Relaxed structures from a DFT study of an N vacancy near the interface of Si3N4 on the polar faces of GaN

They can include metastable forms and reference structures, such as a clean host or a free molecule. Learned potentials proposed many of the starting structures, and made any amorphous part.

A periodic cell (Ga150H42N291Si100, charge -1), relaxed in HSE06:
583
Lattice="11.0371 11.4701 0 -11.9201 11.4701 0 -0.2932 -0.2245 23.9293" pbc="T T T"
H -4.174 10.269 0.047
H 7.241 10.293 0.019
N 9.734 12.687 0.438
N 0.036 6.605 0.517
N -1.763 12.687 0.479
N -0.41 18.085 0.545
N -2.283 4.386 0.678
N -2.734 15.864 0.693
N -5.795 16.424 0.735
N 0.787 3.54 0.805
N 2.168 8.842 0.833
N -0.94 9.621 0.794
N -7.186 11.079 0.828
N 4.306 11.077 0.775
N -4.908 13.412 0.823
N 6.557 13.425 0.82
N -8.045 14.147 0.772
N 3.404 14.168 0.848
N 5.69 16.435 0.759
N -1.376 21.092 0.791
N 3.066 5.759 0.866
N -3.172 7.342 0.927
N -6.214 8.066 0.924
N 5.27 8.067 0.891
N -10.227 11.887 0.867
N 1.246 11.888 0.884
N 0.321 15.022 0.857
N 2.618 17.23 0.9
N -3.614 18.814 0.924
N 1.729 20.311 0.855
N -4.052 10.382 1.039
N 7.422 10.393 1.006
Ga 8.307 13.953 1.241
Ga 1.785 7.008 1.347
Ga -1.339 7.82 1.339
Ga -2.242 10.961 1.342
Ga 9.238 10.96 1.31
Ga -3.168 13.955 1.263
Ga -1.782 19.294 1.346
Ga 0.411 1.667 1.353
Ga 2.613 4.048 1.416
Ga -0.506 4.849 1.39
Ga -3.627 5.543 1.447
Ga 4.763 6.244 1.396
Ga 0.842 10.165 1.399
Ga 6.091 11.729 1.445
Ga -0.039 13.139 1.372
Ga -6.219 14.619 1.391
Ga 5.253 14.631 1.413
Ga -0.967 16.336 1.421
Ga -4.082 17.015 1.441
Ga 4.315 17.718 1.423
Ga 1.339 18.486 1.367
Ga 0.406 21.636 1.397
Ga -7.566 9.319 1.526
Ga 3.919 9.325 1.487
Ga -5.389 11.721 1.454
Ga -8.542 12.37 1.461
Ga 2.938 12.357 1.462
Ga 2.14 15.537 1.474
Ga -4.477 8.596 1.577
Ga 7.004 8.604 1.555
N 0.357 1.733 3.333
N -0.503 4.819 3.318
N 1.694 7.077 3.338
N -1.37 7.833 3.307
N -2.255 10.927 3.319
N 9.222 10.929 3.294
N -3.12 13.966 3.283
N 8.36 13.965 3.265
N -0.953 16.295 3.345
N -1.814 19.307 3.313
N 2.58 3.983 3.375
N -3.6 5.537 3.373
N 4.82 6.306 3.372
N -7.568 9.352 3.441
N 3.911 9.354 3.408
N 0.815 10.109 3.372
N -5.384 11.654 3.411
N 6.093 11.656 3.4
N -8.443 12.413 3.411
N 3.037 12.408 3.413
N -0.086 13.202 3.352
N -6.264 14.719 3.359
N 5.214 14.723 3.374
N 2.129 15.46 3.418
N -4.047 17.01 3.369
N 4.378 17.777 3.396
N 1.25 18.55 3.361
N 0.374 21.583 3.372
N -4.473 8.6 3.48
N 7.004 8.604 3.46
Ga 0.813 3.501 3.98
Ga -2.26 4.258 3.97
Ga 3.027 5.79 3.956
Ga -0.049 6.587 4.003
Ga -3.123 7.321 4.018
Ga 5.231 8.072 4.049
Ga 2.124 8.847 4.016
Ga -0.947 9.632 3.983
Ga -4.021 10.417 4.018
Ga 7.458 10.419 4.002
Ga -10.237 11.913 3.983
Ga 1.242 11.91 3.987
Ga -1.827 12.699 4.004
Ga 9.652 12.699 3.986
Ga -4.906 13.456 3.955
Ga 6.574 13.457 3.952
Ga -8.014 14.197 4.024
Ga 3.462 14.195 4.033
Ga 0.361 14.971 4.004
Ga -2.71 15.731 3.981
Ga -5.817 16.488 4.01
Ga 5.666 16.49 4.023
Ga 2.584 17.267 3.983
Ga -0.493 18.063 4.019
Ga -3.569 18.793 4.009
Ga 1.678 20.32 4.032
Ga -1.39 21.107 3.975
Ga -6.246 8.071 4.072
Ga 4.347 11.147 4.055
Ga -7.133 11.151 4.063
N 0.811 3.507 5.94
N -2.263 4.27 5.926
N 3.021 5.797 5.93
N -0.952 9.638 5.942
N -4.913 13.451 5.932
N 6.566 13.452 5.928
N -2.706 15.74 5.935
N -1.394 21.111 5.936
N -1.386 1.218 5.952
N -0.067 6.576 5.953
N -3.135 7.337 5.961
N -6.251 8.089 6.005
N 5.227 8.089 5.985
N -9.35 8.869 5.98
N 2.13 8.867 5.965
N -4.025 10.408 5.97
N 7.454 10.409 5.955
N -7.135 11.155 6.007
N 4.344 11.152 5.998
N -10.233 11.922 5.959
N 1.246 11.92 5.963
N -1.828 12.687 5.967
N -8.017 14.208 5.975
N 3.461 14.207 5.983
N 0.367 14.975 5.96
N -5.805 16.496 5.955
N 5.675 16.497 5.965
N 2.581 17.269 5.952
N -0.508 18.047 5.967
N -3.577 18.808 5.953
Ga 0.379 1.728 6.614
Ga -2.716 2.489 6.58
Ga 2.576 4.019 6.589
Ga -0.499 4.783 6.582
Ga -3.593 5.547 6.565
Ga 4.782 6.292 6.588
Ga 1.711 7.077 6.582
Ga -1.375 7.869 6.602
Ga -4.474 8.618 6.585
Ga 7.005 8.619 6.57
Ga -7.585 9.367 6.618
Ga 3.893 9.364 6.606
Ga -10.672 10.146 6.619
Ga 0.809 10.143 6.619
Ga -2.263 10.904 6.618
Ga 9.215 10.907 6.607
Ga -5.361 11.675 6.605
Ga 6.119 11.674 6.595
Ga -8.475 12.431 6.62
Ga 3.004 12.429 6.621
Ga -0.061 13.196 6.627
Ga -3.159 13.959 6.589
Ga -6.246 14.708 6.589
Ga 5.233 14.708 6.592
Ga 2.135 15.489 6.602
Ga -0.942 16.254 6.593
Ga -4.037 17.018 6.56
Ga 4.342 17.763 6.605
Ga 1.271 18.549 6.598
Ga -1.819 19.342 6.6
N -2.723 2.498 8.534
N 2.572 4.018 8.548
N -0.492 4.792 8.535
N -3.603 5.566 8.503
N 4.785 6.288 8.537
N 1.71 7.087 8.525
N -4.485 8.628 8.529
N 6.996 8.627 8.514
N 3.888 9.356 8.545
N -3.165 13.967 8.543
N -6.256 14.706 8.541
N 5.224 14.707 8.544
N -0.93 16.259 8.545
N -4.042 17.034 8.496
N 1.275 18.557 8.54
N 0.384 1.728 8.587
N -6.692 6.288 8.552
N -1.375 7.902 8.553
N -7.589 9.358 8.558
N -10.667 10.147 8.589
N 0.812 10.145 8.59
N -2.268 10.906 8.578
N 9.211 10.909 8.568
N -5.374 11.666 8.567
N 6.104 11.664 8.557
N -8.477 12.436 8.576
N 3.002 12.435 8.576
N -0.055 13.197 8.599
N 2.134 15.489 8.561
N -1.814 19.373 8.55
Ga -2.278 4.302 9.127
Ga -0.059 6.601 9.139
Ga -3.149 7.355 9.128
Ga -6.248 8.082 9.148
Ga 5.232 8.085 9.128
Ga -2.717 15.772 9.13
Ga -0.497 18.069 9.141
Ga -3.589 18.822 9.118
Ga -1.396 1.229 9.189
Ga 0.826 3.516 9.229
Ga -5.354 5.017 9.163
Ga 3.007 5.801 9.186
Ga -9.349 8.86 9.223
Ga 2.13 8.856 9.218
Ga -4.04 10.399 9.199
Ga 7.44 10.398 9.186
Ga -7.162 11.143 9.183
Ga 4.317 11.14 9.174
Ga -1.836 12.697 9.198
Ga 6.548 13.449 9.187
Ga -4.93 13.451 9.195
Ga -8.027 14.222 9.211
Ga 3.454 14.219 9.216
Ga 0.39 14.984 9.244
Ga -5.793 16.487 9.15
Ga 2.571 17.269 9.205
Ga -0.936 9.677 9.289
Ga -10.219 11.912 9.276
Ga 1.263 11.909 9.28
Ga -1.378 21.149 9.283
N -3.144 7.383 11.043
N -3.579 18.846 11.032
N -1.423 1.247 11.129
N -2.289 4.347 11.051
N -5.343 4.987 11.115
N 2.997 5.81 11.128
N -0.07 6.639 11.06
N -6.239 8.051 11.085
N 5.245 8.058 11.061
N -7.202 11.097 11.119
N 4.277 11.093 11.11
N -1.861 12.714 11.137
N -2.721 15.816 11.052
N -5.779 16.458 11.1
N 2.564 17.276 11.149
N -0.501 18.106 11.059
N 0.814 3.534 11.221
N -9.338 8.839 11.18
N 2.141 8.832 11.175
N -4.057 10.401 11.169
N 7.425 10.398 11.155
N -4.932 13.44 11.165
N 6.547 13.434 11.153
N -8.033 14.234 11.166
N 3.452 14.227 11.17
N 0.387 15 11.24
N -0.93 9.742 11.321
N -10.214 11.899 11.252
N 1.272 11.895 11.256
N -1.372 21.215 11.314
Ga -2.711 2.569 11.695
Ga -0.528 4.872 11.653
Ga -3.615 5.63 11.722
Ga -6.684 6.256 11.72
Ga 4.795 6.264 11.672
Ga -1.399 7.9 11.744
Ga -4.489 8.593 11.716
Ga 6.998 8.588 11.698
Ga 3.927 9.283 11.745
Ga -5.451 11.636 11.735
Ga 6.03 11.631 11.719
Ga -3.145 14.042 11.701
Ga -0.958 16.34 11.661
Ga -4.049 17.093 11.723
Ga -1.832 19.367 11.727
Ga 0.346 1.716 11.837
Ga 1.665 7.054 11.818
Ga -7.555 9.287 11.755
Ga -0.09 13.182 11.849
Ga -6.264 14.696 11.773
Ga 5.22 14.688 11.779
Ga 1.234 18.527 11.819
Ga 2.586 4.059 11.9
Ga -2.355 11.003 11.876
Ga 9.122 11.005 11.863
Ga -8.444 12.437 11.861
Ga 3.042 12.432 11.859
Ga 2.165 15.525 11.927
Ga -10.556 10.109 12.011
Ga 0.927 10.105 12.01
H 0.207 1.538 13.381
H -8.235 12.581 13.437
H 3.285 12.582 13.442
H -0.219 12.979 13.391
N -2.544 2.961 13.545
N -2.935 14.428 13.545
N -0.7 5.208 13.585
N -3.41 5.788 13.639
N -6.463 6.111 13.617
N 5.008 6.126 13.556
N -1.508 7.825 13.643
N -4.512 8.299 13.61
N 6.986 8.279 13.585
N -5.824 11.499 13.571
N 5.661 11.491 13.553
N -1.112 16.679 13.591
N -3.828 17.241 13.639
N -1.926 19.29 13.62
N 1.376 7.138 13.741
N 4.053 8.687 13.735
N 0.962 18.612 13.735
N 2.893 4.323 13.773
N -7.433 8.689 13.75
N 2.519 15.751 13.799
N -2.884 11.457 13.941
N 8.58 11.477 13.933
N -6.369 14.635 13.879
N 5.136 14.604 13.87
H -0.036 4.545 14.01
N -9.922 9.82 13.97
N 1.565 9.817 13.953
H -0.448 16.014 14.022
Si -2.341 4.583 14.078
H -7.224 9.624 14.13
H 4.249 9.621 14.122
H -5.405 14.922 14.084
H 6.108 14.85 14.087
Si -2.745 16.046 14.091
Si -3.103 7.43 14.173
Si -5.999 7.625 14.212
Si 5.494 7.62 14.183
Si -3.517 18.888 14.15
Si -0.243 6.844 14.272
Si -7.432 16.177 14.313
Si -0.656 18.319 14.26
Si 4.118 16.121 14.365
H 0.436 2.676 14.457
Si 2.375 8.338 14.479
H -2.146 10.956 14.49
H 9.319 10.988 14.486
H 0.029 14.123 14.481
Si 1.933 19.817 14.496
Si -4.517 11.196 14.638
Si 6.957 11.19 14.624
Si -6.278 12.844 14.605
Si 5.163 12.813 14.595
Si -3.032 13.187 14.702
Si 8.392 13.196 14.708
N 0.534 3.413 15.156
N 0.126 14.882 15.155
Si 2.15 3.947 15.266
Si -10.582 10.607 15.267
Si 0.889 10.587 15.254
N -4.618 12.87 15.25
N 6.818 12.853 15.286
Si 1.744 15.392 15.273
N -10.393 12.288 15.495
N 1.08 12.26 15.523
N -2.296 4.326 15.741
N -0.811 10.633 15.665
N -1.246 22.139 15.68
N 2.932 14.215 15.845
N -8.566 14.254 15.811
N -2.694 15.793 15.755
N -3.442 19.347 15.85
N -1.382 1.843 15.898
N -5.81 7.697 15.922
N 5.702 7.655 15.893
N -3.052 7.877 15.882
N 6.59 10.184 15.927
N 4.216 11.943 15.909
N -7.247 12.015 15.922
N -1.785 13.312 15.906
N 4.584 4.956 16.014
N -0.431 6.783 16.018
N -4.912 10.239 15.98
N -0.806 18.297 16
N 4.276 16.303 16.095
Si -0.886 3.465 16.17
N 2.808 8.019 16.159
N -8.686 8.063 16.19
Si -8.891 12.689 16.248
Si -1.278 14.939 16.204
Si -0.091 0.827 16.274
Si -0.544 12.251 16.31
Si 2.574 12.655 16.284
H -2.467 5.104 16.362
N 1.897 5.245 16.443
Si 7.043 8.598 16.435
H -2.853 16.579 16.37
N 1.535 16.751 16.385
Si -4.473 8.641 16.472
H -5.23 14.202 16.568
Si -1.71 7.58 16.913
Si 4.38 7.92 16.888
Si -7.122 7.959 16.929
N -10.204 10.041 16.912
N 1.267 9.976 16.878
Si 5.27 10.869 16.924
Si -7.359 14.922 16.855
Si -2.089 19.087 16.883
Si -6.267 10.928 16.97
Si 4.097 14.813 16.983
H 5.989 13.533 17.089
Si 0.075 17.248 17.143
Si 3.394 5.416 17.222
Si 0.441 5.75 17.168
Si 3.016 16.87 17.206
Si -0.384 10.163 17.288
N -5.913 14.262 17.322
Si -0.814 21.701 17.306
N 4.238 9.572 17.502
N -0.446 4.21 17.615
Si 2.508 9.149 17.591
Si -8.997 9.175 17.636
N -7.276 9.614 17.557
N -0.801 15.741 17.605
N 5.247 13.833 17.724
H -4.675 6.045 17.835
H -5.047 17.53 17.823
N -1.225 8.907 17.941
N -9.294 12.804 17.89
N 2.113 12.831 17.921
N -1.622 20.416 17.938
N -0.134 0.351 17.998
N -0.594 11.723 18.005
N -2.093 6.424 18.106
N 4.051 6.708 18.107
N 7.085 8.781 18.148
N -2.469 17.94 18.067
N 3.631 18.171 18.117
N 3.58 3.979 18.18
N -4.479 8.833 18.187
N 6.372 11.594 18.185
H -3.725 13.596 18.206
N 3.062 15.475 18.207
N -5.308 11.643 18.29
H -9.833 12.059 18.302
H 1.483 12.131 18.288
N 0.578 6.757 18.585
Si -5.101 13.387 18.578
N 0.203 18.267 18.563
Si -3.57 5.997 18.808
H 8.249 13.611 18.819
Si -3.923 17.495 18.777
Si -4.226 10.439 18.944
Si 7.364 10.379 18.88
Si -9.108 14.135 18.932
Si 2.261 14.184 18.951
N -1.833 2.214 19.15
Si -1.43 3.892 19.058
Si -1.767 15.341 19.091
Si 5.392 12.754 19.169
N -1.929 13.749 19.244
N 2.113 8.837 19.328
Si -1.092 0.698 19.423
N -3.123 4.44 19.364
Si -0.92 6.51 19.397
N -9.342 8.838 19.387
Si -1.555 12.2 19.43
N -3.455 15.987 19.39
Si -1.304 17.992 19.361
N -2.57 10.707 19.506
N 8.985 10.691 19.493
Si -1.429 9.316 19.635
Si -1.809 20.774 19.645
Si 6.514 8.129 19.711
Si -5.028 8.156 19.742
Si 4.29 6.272 19.822
Si 3.83 17.696 19.837
Si 1.599 7.256 19.921
Si 1.178 18.72 19.949
N 1.448 3.001 19.966
N 4.528 11.341 19.959
N -7.923 13.578 20.019
N 3.508 13.671 20.015
N -0.514 4.956 20.067
N 0.982 14.496 20.063
N -0.895 16.489 20.077
N 2.567 5.851 20.238
N -4.017 6.88 20.238
N -5.365 14.081 20.165
N 4.993 16.334 20.187
N -6.481 16.389 20.174
N -4.408 18.336 20.237
N -1.609 7.777 20.327
N -6.618 7.855 20.335
N 4.908 7.921 20.269
N 6.657 9.75 20.319
N 2.136 17.313 20.29
N -2.008 19.24 20.309
N -4.963 9.786 20.356
N 5.999 13.92 20.386
Si -4.742 15.662 20.44
Si -4.36 4.025 20.451
N -9.649 11.708 20.487
N 1.688 11.78 20.512
Si 1.178 4.625 20.585
N -0.049 9.876 20.564
Si 1.696 10.05 20.567
Si -6.914 14.746 20.631
Si 0.733 16.12 20.646
N -0.477 21.354 20.615
Si -9.766 10.005 20.662
Si -7.905 11.974 20.665
Si 4.783 9.716 20.803
Si 3.327 12.15 20.797
Si 4.484 14.785 20.765
Si 1.257 1.539 21.023
Si -6.876 9.552 20.965
N -0.41 0.934 21.118
H -0.398 10.691 21.1
Si 0.67 13.043 21.096
H -0.82 22.19 21.103
N -0.915 12.311 21.252
N 0.688 7.339 21.527
Si -2.817 7.365 21.465
H 0.137 8.196 21.478
Si -3.207 18.834 21.461
H -0.286 19.668 21.51
N 0.262 18.811 21.553
N 3.131 9.869 21.673
N -8.483 9.668 21.903
Si -4.296 10.066 21.942
Si 7.277 10.078 21.913
N 7.969 11.732 22.136
N -4.114 4.288 22.185
N -3.594 11.707 22.227
N -4.541 15.803 22.185
N 0.802 4.797 22.297
N -1.935 6.002 22.343
N -3.341 8.716 22.321
N 8.214 8.728 22.323
N -7.312 14.981 22.317
N 5.537 10.131 22.402
N -7.757 12.299 22.397
H 7.166 12.303 22.415
N 4.063 15.07 22.407
N 0.352 16.277 22.354
N -2.36 17.483 22.361
Si -1.627 1.241 22.487
N 1.737 2.251 22.519
N -1.336 3.011 22.513
N -6.027 10.013 22.485
N 3.631 12.392 22.468
Si -2.116 12.682 22.528
H -6.009 6.091 22.562
H 5.414 6.064 22.553
Si -0.162 6.198 22.612
H -4.367 12.256 22.617
N 1.233 13.737 22.584
N -1.795 14.478 22.555
Si -0.598 17.681 22.638
Si -2.499 4.373 22.832
Si -2.933 15.852 22.845
Si -6.143 16.145 22.903
Si 5.336 16.167 22.936
Si 0.427 3.309 23.008
Si -7.493 10.742 23.017
Si 4.053 10.809 22.951
Si -8.415 13.777 22.963
Si 2.974 13.848 23.059
Si -0.065 14.799 23.061
H 1.929 8.632 23.742
H -1.296 9.4 23.705
H -1.733 20.85 23.701
H -3.529 7.289 23.849
H -6.471 7.922 23.837
H 5.018 7.902 23.803
H -3.953 18.751 23.844
H 1.526 20.112 23.763
